Relaxed structures: P42/mnm IrO2(110) on P42/mnm SnO2(100)

3 cells of IrO2(110) on 4 of SnO2(100), with [1-10] along [001]; the film is strained by +1.4% and +0.3% in the plane and +0.0% along its normal. The learned potential PET-MAD placed the film on the substrate, for up to three pairs of terminations. DFT then relaxed up to 6 Å on each side of the interface, with the rest of the substrate held and the rest of the film rigid, and the same atoms of each slab alone.

The strained slab of P42/mnm IrO2(110) alone (24 Ir and 48 O atoms), relaxed in r2SCAN+rVV10:
72
Lattice="6.4097 0 0 0 9.5039 0 0 0 25.6" pbc="T T F"
O 0.791 0.886 6.873
O 0.791 4.054 6.874
O 0.792 7.222 6.874
Ir 0.792 2.47 8.034
O 2.769 2.471 8.026
O 5.225 2.47 8.028
Ir 0.793 5.638 8.035
O 2.769 5.639 8.026
O 5.225 5.638 8.028
Ir 0.793 8.806 8.035
O 2.769 8.806 8.026
O 5.225 8.807 8.028
Ir 3.997 0.887 8.12
Ir 3.997 4.055 8.12
Ir 3.998 7.223 8.12
O 0.791 0.886 9.264
O 0.791 4.054 9.264
O 0.791 7.222 9.264
O 3.987 0.885 10.024
O 3.987 4.053 10.024
O 3.987 7.221 10.024
Ir 0.788 0.886 11.208
O 2.016 2.469 11.213
Ir 3.993 2.469 11.221
O 5.971 2.47 11.21
Ir 0.788 4.054 11.208
O 2.016 5.637 11.213
Ir 3.993 5.637 11.221
O 5.971 5.638 11.21
Ir 0.789 7.221 11.208
O 2.016 8.806 11.213
Ir 3.993 8.805 11.221
O 5.971 8.805 11.21
O 3.994 0.885 12.427
O 3.994 4.053 12.427
O 3.994 7.221 12.427
O 0.788 0.885 13.174
O 0.788 4.053 13.174
O 0.788 7.221 13.174
Ir 3.992 0.888 14.394
Ir 0.787 2.469 14.39
O 2.759 2.47 14.4
O 5.224 2.471 14.395
Ir 3.992 4.056 14.394
Ir 0.787 5.637 14.39
O 2.759 5.638 14.4
O 5.224 5.639 14.395
Ir 3.992 7.224 14.394
Ir 0.787 8.805 14.39
O 2.759 8.806 14.4
O 5.224 8.807 14.395
O 0.776 0.886 15.586
O 0.776 4.054 15.586
O 0.776 7.222 15.586
O 3.999 0.889 16.338
O 3.999 4.057 16.338
O 3.999 7.225 16.338
Ir 0.79 0.889 17.501
Ir 0.79 4.057 17.501
Ir 0.79 7.225 17.501
O 2.011 2.473 17.624
Ir 3.995 2.474 17.587
O 5.978 2.472 17.635
O 2.011 5.641 17.624
Ir 3.995 5.642 17.587
O 5.978 5.64 17.635
O 2.011 8.809 17.624
Ir 3.995 8.81 17.587
O 5.978 8.808 17.635
O 3.984 0.891 18.729
O 3.984 4.059 18.729
O 3.984 7.226 18.729
